Relaxed structures from a DFT study of these cases:
- tetrakis(tert-butoxo)hafnium adsorbed on a full inhibitor layer of ethanol (bound by EtOH → C2H5O* + ½ H2; 4.7 per nm²) on bare Cu(111)
- the reaction Hf(OtBu)4 → C16H35HfO4* + H* (by C-H scission; Hf(OtBu)4 = tetrakis(tert-butoxo)hafnium) at a full inhibitor layer of ethanol (bound by EtOH → C2H5O* + ½ H2; 4.7 per nm²) on bare Cu(111)
- the reaction Hf(OtBu)4 → Hf(OtBu)3* + OtBu* (Hf(OtBu)4 = tetrakis(tert-butoxo)hafnium) at a full inhibitor layer of ethanol (bound by EtOH → C2H5O* + ½ H2; 4.7 per nm²) on bare Cu(111)
- the reaction [C2H5O]* + Hf(OtBu)4 → OtBu* + [C2H5O]Hf(OtBu)3 (Hf(OtBu)4 = tetrakis(tert-butoxo)hafnium) at a full inhibitor layer of ethanol (bound by EtOH → C2H5O* + ½ H2; 4.7 per nm²) on bare Cu(111)
- tetrakis(tert-butoxo)hafnium adsorbed on a full inhibitor layer of ethanol (bound by EtOH → C2H5O* + ½ H2; 4.7 per nm²), less one molecule per cell, on bare Cu(111)
- the reaction [C2H5O]* + Hf(OtBu)4 → OtBu* + [C2H5O]Hf(OtBu)3 (Hf(OtBu)4 = tetrakis(tert-butoxo)hafnium) at a full inhibitor layer of ethanol (bound by EtOH → C2H5O* + ½ H2; 4.7 per nm²), less one molecule per cell, on bare Cu(111)
- the reaction Hf(OtBu)4 → Hf(OtBu)3* + OtBu* (Hf(OtBu)4 = tetrakis(tert-butoxo)hafnium) at a full inhibitor layer of ethanol (bound by EtOH → C2H5O* + ½ H2; 4.7 per nm²), less one molecule per cell, on bare Cu(111)
- the reaction Hf(OtBu)4 → C16H35HfO4* + H* (by C-H scission; Hf(OtBu)4 = tetrakis(tert-butoxo)hafnium) at a full inhibitor layer of ethanol (bound by EtOH → C2H5O* + ½ H2; 4.7 per nm²), less one molecule per cell, on bare Cu(111)

They can include metastable forms and reference structures, such as a clean host or a free molecule. Learned potentials proposed many of the starting structures, and made any amorphous part.

A slab (C28Cu108H66HfO10), relaxed in r2SCAN+rVV10 with the first 54 atoms held:
213
Lattice="13.0813 0 0 -6.5407 11.3288 0 0 0 30" pbc="T T F"
Cu 2.907 0 6
Cu 7.267 0 6
Cu 11.628 0 6
Cu 0.727 1.259 6
Cu 5.087 1.259 6
Cu 9.448 1.259 6
Cu -1.454 2.518 6
Cu 2.907 2.518 6
Cu 7.267 2.518 6
Cu 0.727 3.776 6
Cu 5.087 3.776 6
Cu 9.448 3.776 6
Cu -1.454 5.035 6
Cu 2.907 5.035 6
Cu 7.267 5.035 6
Cu -3.634 6.294 6
Cu 0.727 6.294 6
Cu 5.087 6.294 6
Cu -1.454 7.553 6
Cu 2.907 7.553 6
Cu 7.267 7.553 6
Cu -3.634 8.811 6
Cu 0.727 8.811 6
Cu 5.087 8.811 6
Cu -5.814 10.07 6
Cu -1.453 10.07 6
Cu 2.907 10.07 6
Cu 1.454 0 8.056
Cu 5.814 0 8.056
Cu 10.174 0 8.056
Cu -0.727 1.259 8.056
Cu 3.634 1.259 8.056
Cu 7.994 1.259 8.056
Cu 1.454 2.518 8.056
Cu 5.814 2.518 8.056
Cu 10.174 2.518 8.056
Cu -0.727 3.776 8.056
Cu 3.634 3.776 8.056
Cu 7.994 3.776 8.056
Cu -2.907 5.035 8.056
Cu 1.454 5.035 8.056
Cu 5.814 5.035 8.056
Cu -0.727 6.294 8.056
Cu 3.634 6.294 8.056
Cu 7.994 6.294 8.056
Cu -2.907 7.553 8.056
Cu 1.454 7.553 8.056
Cu 5.814 7.553 8.056
Cu -5.087 8.811 8.056
Cu -0.727 8.811 8.056
Cu 3.634 8.811 8.056
Cu -2.907 10.07 8.056
Cu 1.454 10.07 8.056
Cu 5.814 10.07 8.056
Cu 2.181 1.243 10.089
Cu 10.901 1.228 10.097
Cu 6.516 1.252 10.097
Cu -0.008 2.523 10.086
Cu 4.35 2.493 10.092
Cu 8.713 2.504 10.062
Cu 2.181 3.76 10.121
Cu 6.546 3.782 10.103
Cu 10.891 3.772 10.06
Cu 0.004 5.031 10.083
Cu 4.33 5.017 10.101
Cu 8.71 5.035 10.094
Cu -2.194 6.303 10.121
Cu 2.171 6.279 10.123
Cu 6.546 6.283 10.091
Cu -0.003 7.535 10.149
Cu 8.714 7.546 10.116
Cu 4.355 7.553 10.124
Cu -2.183 8.805 10.095
Cu 2.176 8.798 10.092
Cu 6.531 8.785 10.13
Cu -0.013 10.048 10.117
Cu -4.376 10.066 10.144
Cu 4.351 10.051 10.129
Cu -2.184 11.312 10.119
Cu 2.182 11.304 10.094
Cu 6.521 11.301 10.077
Cu 0.688 1.263 12.049
Cu 7.269 0.03 12.107
Cu 9.425 1.272 12.112
Cu 2.893 2.533 12.135
Cu 7.284 2.504 12.11
Cu 11.592 2.521 12.095
Cu 0.669 3.704 12.12
Cu 9.453 3.728 12.079
Cu 5.108 3.77 12.093
Cu -1.486 4.992 12.084
Cu 5.079 6.255 12.097
Cu 2.934 7.492 12.141
Cu -3.668 8.805 12.125
Cu 11.57 0.07 12.162
Cu 5.16 1.265 12.177
Cu 2.972 5.006 12.207
Cu 7.241 4.957 12.172
Cu -3.578 6.233 12.157
Cu 0.665 6.275 12.176
Cu -1.458 7.499 12.195
Cu 7.235 7.554 12.161
Cu 5.071 8.746 12.196
Cu 0.707 8.804 12.15
Cu -5.801 10.079 12.159
Cu -1.405 10.092 12.166
Cu 2.885 10.127 12.164
Cu -3.678 11.306 12.16
O 3.645 1.279 13.53
O 1.423 4.907 13.537
O 8.037 6.258 13.515
O 2.21 8.757 13.507
O -2.245 8.863 13.547
O 5.789 10.159 13.535
H 9.749 1.533 14.515
H 0.92 0.625 14.595
H 7.702 2.9 14.667
H -0.741 3.731 14.651
H -0.721 1.265 14.806
H 5.51 2.735 14.813
H 0.871 6.967 14.834
H -4.598 8.74 14.792
C 3.82 1.415 14.935
H 3.958 3.569 14.923
C 1.262 4.473 14.886
C 8.075 6.002 14.915
C 2.167 8.672 14.942
H -4.001 10.394 14.912
C 5.952 10.447 14.923
H 1.696 3.469 14.983
H 6.05 5.28 15.012
H 3.37 6.883 14.992
H 4.303 8.38 15.038
H 0.03 8.511 14.972
C -2.462 8.892 14.951
C -0.019 0.501 15.149
H 8.551 5.028 15.075
H 1.263 10.613 15.096
H 10.129 3.125 15.159
H -0.666 5.415 15.184
H 3.028 10.643 15.16
H 4.403 0.557 15.295
C 4.525 2.706 15.284
C -0.196 4.434 15.29
H 6.224 7.009 15.34
C 0.892 7.942 15.321
C -3.855 9.377 15.279
H 2.836 1.374 15.421
C 9.596 2.191 15.389
H 8.708 6.755 15.399
H -2.301 7.881 15.352
C 3.394 7.898 15.401
H -1.718 9.551 15.416
H 6.603 9.682 15.358
H 4.983 10.374 15.426
H 1.83 5.144 15.544
C 6.681 6.029 15.499
C 2.144 10.091 15.483
C 8.12 2.454 15.577
H 7.586 1.521 15.772
H 0.17 0.667 16.214
H -0.297 4.106 16.328
H 4.651 2.799 16.367
H 7.945 3.141 16.411
H 0.814 7.803 16.403
H -4.031 9.363 16.36
O 10.172 1.598 16.521
H 3.437 7.839 16.493
H 6.703 5.826 16.574
H 2.093 10.093 16.576
H 6.11 0.179 16.97
H 10.535 4.123 17.478
H 5.635 8.597 17.461
H -0.205 9.929 17.74
H 6.961 9.715 17.812
C -0.557 10.95 17.901
H -1.623 10.918 18.142
Hf 9.937 0.906 18.3
H 6.408 2.289 18.308
C 6.238 9.03 18.261
H -0.453 3.049 18.406
C 10.326 4.554 18.46
H -2.332 5.561 18.493
O 4.694 10.819 18.535
O 8.14 0.317 18.649
H 9.243 4.63 18.583
H 6.783 8.227 18.762
C 6.775 0.286 19.025
H 3.669 8.449 19.038
C 6.304 1.722 19.236
C 5.35 9.787 19.243
C -0.66 3.514 19.374
H -0.151 4.48 19.409
H 5.257 1.752 19.545
O 10.323 2.384 19.479
C 10.915 3.673 19.561
C 4.292 8.86 19.836
H -6.15 11.097 19.901
H 6.911 2.204 20.006
H -0.251 2.873 20.157
H 0.502 9.799 20.157
C 6.194 10.425 20.344
C 0.115 10.808 20.313
H 4.75 8.032 20.381
H 3.648 9.415 20.523
H -0.926 10.736 20.635
C 10.597 4.245 20.937
H 6.72 9.666 20.927
H 5.56 11.006 21.017
H 9.517 4.328 21.067
H -2.041 5.235 21.061
H 0.693 11.282 21.108
H 10.988 3.587 21.715

A slab (C14Cu108H34O6), relaxed in r2SCAN+rVV10 with the first 54 atoms held:
162
Lattice="13.0813 0 0 -6.5407 11.3288 0 0 0 30" pbc="T T F"
Cu 2.907 0 6
Cu 7.267 0 6
Cu 11.628 0 6
Cu 0.727 1.259 6
Cu 5.087 1.259 6
Cu 9.448 1.259 6
Cu -1.454 2.518 6
Cu 2.907 2.518 6
Cu 7.267 2.518 6
Cu 0.727 3.776 6
Cu 5.087 3.776 6
Cu 9.448 3.776 6
Cu -1.454 5.035 6
Cu 2.907 5.035 6
Cu 7.267 5.035 6
Cu -3.634 6.294 6
Cu 0.727 6.294 6
Cu 5.087 6.294 6
Cu -1.454 7.553 6
Cu 2.907 7.553 6
Cu 7.267 7.553 6
Cu -3.634 8.811 6
Cu 0.727 8.811 6
Cu 5.087 8.811 6
Cu -5.814 10.07 6
Cu -1.453 10.07 6
Cu 2.907 10.07 6
Cu 1.454 0 8.056
Cu 5.814 0 8.056
Cu 10.174 0 8.056
Cu -0.727 1.259 8.056
Cu 3.634 1.259 8.056
Cu 7.994 1.259 8.056
Cu 1.454 2.518 8.056
Cu 5.814 2.518 8.056
Cu 10.174 2.518 8.056
Cu -0.727 3.776 8.056
Cu 3.634 3.776 8.056
Cu 7.994 3.776 8.056
Cu -2.907 5.035 8.056
Cu 1.454 5.035 8.056
Cu 5.814 5.035 8.056
Cu -0.727 6.294 8.056
Cu 3.634 6.294 8.056
Cu 7.994 6.294 8.056
Cu -2.907 7.553 8.056
Cu 1.454 7.553 8.056
Cu 5.814 7.553 8.056
Cu -5.087 8.811 8.056
Cu -0.727 8.811 8.056
Cu 3.634 8.811 8.056
Cu -2.907 10.07 8.056
Cu 1.454 10.07 8.056
Cu 5.814 10.07 8.056
Cu 2.181 1.247 10.09
Cu 6.526 1.234 10.134
Cu 10.903 1.226 10.1
Cu -0.008 2.529 10.099
Cu 4.349 2.494 10.085
Cu 8.714 2.507 10.065
Cu 2.174 3.763 10.134
Cu 6.542 3.78 10.088
Cu 10.892 3.77 10.065
Cu 0 5.026 10.091
Cu 4.33 5.021 10.098
Cu 8.713 5.029 10.094
Cu -2.196 6.297 10.127
Cu 2.162 6.272 10.09
Cu 6.545 6.284 10.084
Cu 8.715 7.539 10.113
Cu 4.371 7.562 10.103
Cu -2.177 8.804 10.088
Cu 2.166 8.804 10.083
Cu 6.54 8.788 10.13
Cu -4.374 10.067 10.142
Cu -0.01 10.061 10.131
Cu 4.359 10.058 10.122
Cu -2.182 11.311 10.124
Cu 2.166 11.316 10.088
Cu 6.529 11.306 10.076
Cu -0.003 7.54 10.161
Cu 0.693 1.265 12.056
Cu 9.443 1.287 12.094
Cu 2.89 2.541 12.137
Cu 7.283 2.521 12.109
Cu 11.594 2.519 12.119
Cu 9.452 3.726 12.101
Cu 5.101 3.777 12.081
Cu -1.483 4.987 12.091
Cu 7.233 4.961 12.139
Cu 5.068 6.272 12.094
Cu 2.921 7.523 12.065
Cu -3.668 8.795 12.109
Cu 2.948 10.068 12.093
Cu 7.255 0.061 12.195
Cu 11.59 0.069 12.166
Cu 5.146 1.276 12.176
Cu 0.657 3.7 12.174
Cu 2.978 5.03 12.19
Cu 9.488 6.216 12.178
Cu 0.696 6.298 12.174
Cu -1.458 7.49 12.194
Cu 7.227 7.551 12.151
Cu 0.721 8.742 12.172
Cu 5.049 8.736 12.208
Cu -5.803 10.072 12.16
Cu -1.445 10.078 12.155
Cu -3.687 11.304 12.165
O 3.64 1.272 13.524
O 1.448 4.967 13.505
O 7.963 6.246 13.521
O 1.523 10.053 13.482
O 5.788 10.128 13.547
O -2.276 8.776 13.565
H -4.778 8.675 14.584
H 9.843 0.212 14.7
H 0.894 0.559 14.662
H 5.609 5.659 14.703
H 3.573 8.908 14.671
H 12.342 1.21 14.851
C 3.763 1.421 14.933
H 5.596 2.557 14.889
H 4.127 3.542 14.865
C 1.372 4.935 14.925
C 7.74 5.917 14.891
H 2.125 7.934 14.937
C -2.664 8.478 14.902
C 1.746 10.051 14.902
C 5.922 10.384 14.941
H -0.773 4.75 14.996
H 7.951 4.849 15.029
H -2.701 7.386 15.017
H 8.244 0.873 15.051
H -0.183 6.416 15.057
H 6.104 7.299 15.145
H -3.981 10.171 15.091
C -0.052 0.434 15.201
C 2.635 8.858 15.23
C -4.005 9.088 15.238
H -0.285 10.679 15.239
C 8.929 0.05 15.28
H 4.23 0.514 15.339
C 4.582 2.642 15.291
H 1.571 3.909 15.262
H 2.164 5.578 15.33
C 6.32 6.238 15.302
H -0.025 8.927 15.262
H 2.758 1.499 15.367
C 0.012 5.396 15.402
H 6.569 9.617 15.378
H 4.942 10.291 15.417
H 8.451 6.478 15.508
H -1.907 8.858 15.592
C 0.393 9.886 15.567
H 9.175 0.083 16.344
H 0.133 0.582 16.269
H 2.86 8.81 16.299
H -4.277 8.882 16.278
H 4.642 2.764 16.376
H 6.159 5.999 16.357
H -0.047 5.376 16.493
H 0.476 9.91 16.656

A molecule (C14H32HfO4), relaxed in r2SCAN+rVV10:
51
C14H32HfO4
C 0.676 1.13 -4.028
C 1.658 1.8 -3.086
O 1.475 1.375 -1.765
H -0.35 1.375 -3.743
H 0.791 0.045 -3.987
H 0.835 1.458 -5.057
H 2.687 1.575 -3.393
H 1.539 2.89 -3.129
Hf 0.636 0.323 -0.382
C -1.309 3.63 0.388
C -1.69 2.265 0.952
C -3.097 1.873 0.512
C -1.578 2.256 2.473
O -0.79 1.305 0.439
H -1.359 3.613 -0.702
H -1.981 4.408 0.756
H -0.289 3.886 0.681
H -3.837 2.58 0.89
H -3.158 1.857 -0.578
H -3.343 0.878 0.887
H -1.826 1.266 2.861
H -0.558 2.5 2.775
H -2.257 2.984 2.919
C -2.304 -1.529 -2.071
C -1.122 -2.234 -1.412
C -1.542 -2.87 -0.091
C -0.524 -3.278 -2.349
O -0.123 -1.269 -1.141
H -3.104 -2.235 -2.303
H -2.7 -0.762 -1.402
H -1.983 -1.05 -2.998
H -2.321 -3.62 -0.244
H -1.927 -2.103 0.585
H -0.685 -3.353 0.382
H -1.254 -4.055 -2.584
H -0.205 -2.807 -3.28
H 0.345 -3.745 -1.883
C 3.353 -1.9 1.71
C 2.472 -0.723 2.119
C 3.288 0.33 2.861
C 1.302 -1.199 2.977
O 1.959 -0.13 0.944
H 3.78 -2.395 2.584
H 2.764 -2.629 1.15
H 4.167 -1.552 1.072
H 3.723 -0.083 3.774
H 2.652 1.175 3.13
H 4.094 0.695 2.223
H 1.651 -1.656 3.905
H 0.711 -1.938 2.429
H 0.655 -0.355 3.227
